Relaxed surfaces of NbAu (P4/nmm)

Miller indices refer to the conventional cell with roughly a = 3.4 Å, c = 6.1 Å. A slab's termination, or an adsorbate's site, needn't be the most stable one. Unless it was free, the lattice is the bulk crystal's, which may come from another functional.

A (001) slab with H added as an adsorbate (Au16HNb16, net moment 1.8 μB), relaxed in r2SCAN with the first 16 atoms held:
33
Lattice="4.8685 4.8685 0 -4.8685 4.8685 0 0 0 25.2742" pbc="T T F"
Au -1.596 2.43 6.186
Au -3.311 4.865 6.186
Au 1.558 4.865 6.186
Au -1.596 7.299 6.186
Nb 0.872 2.43 7.652
Nb -0.91 4.865 7.652
Nb 3.958 4.865 7.652
Nb 0.872 7.299 7.652
Nb -1.378 2.43 9.153
Nb -3.529 4.865 9.153
Nb 1.339 4.865 9.153
Nb -1.378 7.299 9.153
Au 1.053 2.43 10.639
Au -1.092 4.865 10.639
Au 3.777 4.865 10.639
Au 1.053 7.299 10.639
Au -1.395 2.418 12.137
Au 1.356 4.877 12.137
Au -3.534 4.867 12.17
Au -1.372 7.297 12.17
Nb 1.068 2.488 13.616
Nb -1.106 4.807 13.616
Nb 3.795 4.901 13.637
Nb 1.035 7.263 13.637
Nb -1.549 2.443 15.124
Nb 1.511 4.852 15.124
Nb -3.293 4.941 15.183
Nb -1.614 7.222 15.183
Au 3.992 4.841 16.557
Au 0.838 7.322 16.557
Au 0.764 2.495 16.664
Au -0.802 4.8 16.664
H -2.453 6.082 16.69

A (001) slab with H added as an adsorbate (Au16HNb16, net moment 0.3 μB), relaxed in r2SCAN with the first 16 atoms held:
33
Lattice="4.8685 4.8685 0 -4.8685 4.8685 0 0 0 25.2742" pbc="T T F"
Au -1.596 2.43 6.186
Au -3.311 4.865 6.186
Au 1.558 4.865 6.186
Au -1.596 7.299 6.186
Nb 0.872 2.43 7.652
Nb -0.91 4.865 7.652
Nb 3.958 4.865 7.652
Nb 0.872 7.299 7.652
Nb -1.378 2.43 9.153
Nb -3.529 4.865 9.153
Nb 1.339 4.865 9.153
Nb -1.378 7.299 9.153
Au 1.053 2.43 10.639
Au -1.092 4.865 10.639
Au 3.777 4.865 10.639
Au 1.053 7.299 10.639
Au 1.344 4.853 12.148
Au -1.383 7.31 12.148
Au -1.368 2.428 12.155
Au -3.538 4.866 12.155
Nb 1.07 2.425 13.649
Nb -1.108 4.876 13.615
Nb 3.76 4.87 13.65
Nb 1.07 7.287 13.615
Nb -1.555 2.512 15.149
Nb -3.353 4.781 15.149
Nb 1.49 4.837 15.139
Nb -1.53 7.326 15.14
Au 0.881 2.398 16.602
Au -0.892 4.903 16.614
Au 3.948 4.896 16.602
Au 0.852 7.26 16.614
H -0.021 1.215 17.636

A (001) slab with N added as an adsorbate (Au16NNb16, net moment 1.6 μB), relaxed in r2SCAN with the first 16 atoms held:
33
Lattice="4.8685 4.8685 0 -4.8685 4.8685 0 0 0 25.2742" pbc="T T F"
Au -1.596 2.43 6.186
Au -3.311 4.865 6.186
Au 1.558 4.865 6.186
Au -1.596 7.299 6.186
Nb 0.872 2.43 7.652
Nb -0.91 4.865 7.652
Nb 3.958 4.865 7.652
Nb 0.872 7.299 7.652
Nb -1.378 2.43 9.153
Nb -3.529 4.865 9.153
Nb 1.339 4.865 9.153
Nb -1.378 7.299 9.153
Au 1.053 2.43 10.639
Au -1.092 4.865 10.639
Au 3.777 4.865 10.639
Au 1.053 7.299 10.639
Au 1.317 4.851 12.103
Au -1.355 7.313 12.103
Au -1.336 2.451 12.203
Au -3.571 4.844 12.203
Nb 1.15 2.453 13.61
Nb 3.68 4.842 13.61
Nb -1.134 4.914 13.638
Nb 1.096 7.249 13.639
Nb 1.313 4.804 15.063
Nb -1.351 7.359 15.063
Nb -1.469 2.581 15.312
Nb -3.437 4.714 15.311
Au 1.045 2.354 16.533
Au 3.786 4.94 16.533
N -2.453 3.647 16.619
Au -0.911 5.137 16.8
Au 0.873 7.026 16.8
